Relaxed structures from a DFT study of cyclo[CCCH(O)CHCH] adsorbed on Ru(10-11)

They can include metastable forms and reference structures, such as a clean host or a free molecule. Learned potentials proposed many of the starting structures, and made any amorphous part.

A slab (C5H3ORu56), relaxed in rev-vdW-DF2 with the first 28 atoms held:
65
Lattice="9.7555 0 0 -4.8777 9.4871 0 0 0 25" pbc="T T F"
Ru 3.493 0 6
Ru 8.371 1.355 6
Ru 3.493 2.711 6
Ru -1.385 4.066 6
Ru 3.493 5.421 6
Ru -1.385 6.777 6
Ru 3.493 8.132 6
Ru 0.866 0 6.343
Ru 5.743 1.355 6.343
Ru 0.866 2.711 6.343
Ru 5.744 4.066 6.343
Ru 0.866 5.421 6.343
Ru 5.744 6.777 6.343
Ru 0.866 8.132 6.343
Ru 7.241 0 8.058
Ru 2.363 1.355 8.058
Ru 7.241 2.711 8.058
Ru 2.363 4.066 8.058
Ru -2.515 5.421 8.058
Ru 2.363 6.777 8.058
Ru -2.515 8.132 8.058
Ru 4.614 0 8.401
Ru -0.264 1.355 8.401
Ru 4.614 2.711 8.401
Ru -0.264 4.066 8.401
Ru 4.614 5.421 8.401
Ru -0.264 6.777 8.401
Ru 4.614 8.132 8.401
Ru 6.11 1.356 10.135
Ru 1.233 2.723 10.138
Ru 6.11 4.096 10.133
Ru 1.228 5.418 10.131
Ru 1.235 0.007 10.166
Ru 6.1 6.777 10.158
Ru 1.23 8.139 10.159
Ru 3.466 1.347 10.479
Ru 8.353 2.718 10.46
Ru 3.48 4.078 10.482
Ru -1.407 5.441 10.472
Ru 3.48 6.757 10.518
Ru -1.415 8.14 10.49
Ru 3.488 9.476 10.474
Ru 0.084 1.339 12.12
Ru 5.075 2.683 12.139
Ru 0.08 4.107 12.127
Ru 0.162 6.784 12.139
Ru 5.033 8.148 12.143
Ru 0.166 9.477 12.134
Ru 5.018 5.384 12.241
Ru 7.262 1.335 12.424
Ru 7.263 4.057 12.429
Ru -2.523 6.764 12.43
Ru 2.358 8.155 12.43
Ru 2.34 5.466 12.509
Ru -2.467 9.427 12.53
Ru 2.214 2.741 12.555
C 4.006 2.454 13.775
C 3.018 1.385 13.945
O 3.823 4.972 13.928
C 1.894 2.033 14.629
C 3.649 3.702 14.615
C 2.168 3.417 14.762
H 0.973 1.541 14.942
H 1.473 4.135 15.201
H 4.215 3.799 15.564

A slab (C5H3ORu56), relaxed in rev-vdW-DF2 with the first 28 atoms held:
65
Lattice="9.7555 0 0 -4.8777 9.4871 0 0 0 25" pbc="T T F"
Ru 3.493 0 6
Ru 8.371 1.355 6
Ru 3.493 2.711 6
Ru -1.385 4.066 6
Ru 3.493 5.421 6
Ru -1.385 6.777 6
Ru 3.493 8.132 6
Ru 0.866 0 6.343
Ru 5.743 1.355 6.343
Ru 0.866 2.711 6.343
Ru 5.744 4.066 6.343
Ru 0.866 5.421 6.343
Ru 5.744 6.777 6.343
Ru 0.866 8.132 6.343
Ru 7.241 0 8.058
Ru 2.363 1.355 8.058
Ru 7.241 2.711 8.058
Ru 2.363 4.066 8.058
Ru -2.515 5.421 8.058
Ru 2.363 6.777 8.058
Ru -2.515 8.132 8.058
Ru 4.614 0 8.401
Ru -0.264 1.355 8.401
Ru 4.614 2.711 8.401
Ru -0.264 4.066 8.401
Ru 4.614 5.421 8.401
Ru -0.264 6.777 8.401
Ru 4.614 8.132 8.401
Ru 6.127 1.385 10.138
Ru 1.241 5.426 10.134
Ru 1.241 8.123 10.127
Ru 1.229 0.007 10.171
Ru 1.204 2.719 10.15
Ru 6.097 4.074 10.154
Ru 6.106 6.784 10.174
Ru 8.346 0.011 10.486
Ru 3.464 1.359 10.473
Ru -1.403 2.73 10.493
Ru 3.474 4.076 10.49
Ru -1.414 5.429 10.495
Ru 3.479 6.774 10.473
Ru -1.414 8.123 10.458
Ru 4.977 0.058 12.051
Ru 0.142 1.358 12.143
Ru 5.005 2.74 12.133
Ru 0.138 4.081 12.142
Ru 5.037 5.437 12.145
Ru 0.149 6.77 12.142
Ru 4.979 8.139 12.135
Ru 2.342 2.713 12.418
Ru 7.224 4.062 12.435
Ru 2.376 5.388 12.425
Ru 2.355 0.053 12.529
Ru 7.217 1.33 12.496
Ru -2.495 6.753 12.529
Ru 2.381 8.132 12.516
C 0.405 8.169 13.623
C 1.185 9.43 13.842
O -1.988 8.152 14.042
C -0.682 8.087 14.709
C 5.566 0.471 15.137
H -0.673 7.132 15.261
H 5.997 1.354 15.611
C -0.378 9.267 15.594
H 3.918 0.015 16.485

A slab (C5H3ORu56), relaxed in rev-vdW-DF2 with the first 28 atoms held:
65
Lattice="9.7555 0 0 -4.8777 9.4871 0 0 0 25" pbc="T T F"
Ru 3.493 0 6
Ru 8.371 1.355 6
Ru 3.493 2.711 6
Ru -1.385 4.066 6
Ru 3.493 5.421 6
Ru -1.385 6.777 6
Ru 3.493 8.132 6
Ru 0.866 0 6.343
Ru 5.743 1.355 6.343
Ru 0.866 2.711 6.343
Ru 5.744 4.066 6.343
Ru 0.866 5.421 6.343
Ru 5.744 6.777 6.343
Ru 0.866 8.132 6.343
Ru 7.241 0 8.058
Ru 2.363 1.355 8.058
Ru 7.241 2.711 8.058
Ru 2.363 4.066 8.058
Ru -2.515 5.421 8.058
Ru 2.363 6.777 8.058
Ru -2.515 8.132 8.058
Ru 4.614 0 8.401
Ru -0.264 1.355 8.401
Ru 4.614 2.711 8.401
Ru -0.264 4.066 8.401
Ru 4.614 5.421 8.401
Ru -0.264 6.777 8.401
Ru 4.614 8.132 8.401
Ru 1.24 0.019 10.126
Ru 1.236 2.722 10.133
Ru 6.129 6.762 10.138
Ru 6.105 1.36 10.177
Ru 6.095 4.068 10.153
Ru 1.207 5.425 10.152
Ru 1.228 8.135 10.17
Ru 8.34 0.017 10.452
Ru 3.479 1.366 10.478
Ru 8.341 2.713 10.494
Ru 3.475 4.065 10.49
Ru -1.402 5.412 10.494
Ru 3.465 6.782 10.475
Ru -1.409 8.127 10.487
Ru 4.982 0 12.135
Ru 0.151 1.374 12.139
Ru 5.032 2.708 12.149
Ru 0.132 4.066 12.142
Ru 5.009 5.41 12.128
Ru 0.148 6.782 12.141
Ru 4.974 8.09 12.051
Ru 2.37 2.759 12.422
Ru 7.221 4.075 12.432
Ru 2.343 5.424 12.423
Ru 2.382 0.014 12.51
Ru 7.263 1.392 12.535
Ru -2.538 6.82 12.498
Ru 2.354 8.097 12.526
C -4.465 9.46 13.622
C -3.688 8.197 13.844
O 2.897 9.484 14.043
C 9.083 0.06 14.709
C 5.571 7.674 15.141
H 9.095 1.016 15.261
H 6 6.791 15.616
C 4.507 8.37 15.597
H 3.928 8.14 16.491

A slab (C5H3ORu56), relaxed in rev-vdW-DF2 with the first 28 atoms held:
65
Lattice="9.7555 0 0 -4.8777 9.4871 0 0 0 25" pbc="T T F"
Ru 3.493 0 6
Ru 8.371 1.355 6
Ru 3.493 2.711 6
Ru -1.385 4.066 6
Ru 3.493 5.421 6
Ru -1.385 6.777 6
Ru 3.493 8.132 6
Ru 0.866 0 6.343
Ru 5.743 1.355 6.343
Ru 0.866 2.711 6.343
Ru 5.744 4.066 6.343
Ru 0.866 5.421 6.343
Ru 5.744 6.777 6.343
Ru 0.866 8.132 6.343
Ru 7.241 0 8.058
Ru 2.363 1.355 8.058
Ru 7.241 2.711 8.058
Ru 2.363 4.066 8.058
Ru -2.515 5.421 8.058
Ru 2.363 6.777 8.058
Ru -2.515 8.132 8.058
Ru 4.614 0 8.401
Ru -0.264 1.355 8.401
Ru 4.614 2.711 8.401
Ru -0.264 4.066 8.401
Ru 4.614 5.421 8.401
Ru -0.264 6.777 8.401
Ru 4.614 8.132 8.401
Ru 1.211 2.718 10.108
Ru 6.103 4.072 10.139
Ru 1.213 5.426 10.149
Ru 1.245 8.124 10.104
Ru 1.231 0.022 10.154
Ru 6.117 1.36 10.176
Ru 6.093 6.79 10.151
Ru 8.34 0.012 10.486
Ru 3.473 1.368 10.493
Ru 8.342 2.71 10.49
Ru 3.473 4.065 10.492
Ru -1.416 5.43 10.485
Ru 3.48 6.782 10.482
Ru -1.405 8.151 10.489
Ru 0.132 4.072 12.14
Ru 5 5.448 12.142
Ru 0.117 6.781 12.13
Ru 5.026 8.155 12.148
Ru 0.132 9.478 12.147
Ru 0.14 1.377 12.15
Ru 5.005 2.713 12.198
Ru 7.221 4.111 12.423
Ru 2.33 5.452 12.419
Ru -2.538 6.78 12.424
Ru 2.348 8.099 12.402
Ru 2.347 0.012 12.481
Ru 2.321 2.786 12.515
Ru 7.32 1.354 12.571
C 4.584 1.127 13.737
C 3.639 2.18 13.926
O 6.89 1.345 14.469
C 5.554 1.11 14.924
C 3.924 2.786 15.249
H 5.536 0.133 15.45
H 3.345 3.609 15.67
C 5.019 2.22 15.802
H 5.491 2.506 16.742

A slab (C5H3ORu56), relaxed in rev-vdW-DF2 with the first 28 atoms held:
65
Lattice="9.7555 0 0 -4.8777 9.4871 0 0 0 25" pbc="T T F"
Ru 3.493 0 6
Ru 8.371 1.355 6
Ru 3.493 2.711 6
Ru -1.385 4.066 6
Ru 3.493 5.421 6
Ru -1.385 6.777 6
Ru 3.493 8.132 6
Ru 0.866 0 6.343
Ru 5.743 1.355 6.343
Ru 0.866 2.711 6.343
Ru 5.744 4.066 6.343
Ru 0.866 5.421 6.343
Ru 5.744 6.777 6.343
Ru 0.866 8.132 6.343
Ru 7.241 0 8.058
Ru 2.363 1.355 8.058
Ru 7.241 2.711 8.058
Ru 2.363 4.066 8.058
Ru -2.515 5.421 8.058
Ru 2.363 6.777 8.058
Ru -2.515 8.132 8.058
Ru 4.614 0 8.401
Ru -0.264 1.355 8.401
Ru 4.614 2.711 8.401
Ru -0.264 4.066 8.401
Ru 4.614 5.421 8.401
Ru -0.264 6.777 8.401
Ru 4.614 8.132 8.401
Ru 1.228 5.428 10.146
Ru 1.221 8.139 10.148
Ru 1.22 0.006 10.153
Ru 6.106 1.372 10.155
Ru 1.223 2.726 10.157
Ru 6.117 4.067 10.152
Ru 6.116 6.791 10.161
Ru 8.347 0.018 10.492
Ru 3.485 1.375 10.488
Ru 8.356 2.706 10.471
Ru 3.529 4.059 10.498
Ru -1.399 5.442 10.464
Ru 3.487 6.79 10.465
Ru -1.389 8.151 10.466
Ru 0.154 1.36 12.141
Ru 0.144 4.076 12.126
Ru 0.134 6.788 12.136
Ru 5.006 8.15 12.141
Ru 0.142 9.475 12.134
Ru 4.977 2.684 12.187
Ru 5 5.437 12.155
Ru 2.345 0.006 12.417
Ru 7.259 1.314 12.437
Ru 2.334 2.731 12.429
Ru 2.341 5.443 12.402
Ru 2.348 8.116 12.417
Ru -2.493 6.886 12.52
Ru 7.293 4.003 12.595
C 5.828 4.978 13.92
C -2.616 5.564 14.068
O 4.857 2.73 14.165
C -1.773 4.509 14.61
C 7.164 3.337 14.734
C 5.671 3.706 14.772
H -0.715 4.587 14.866
H 7.527 2.384 15.134
H 5.282 3.874 15.799
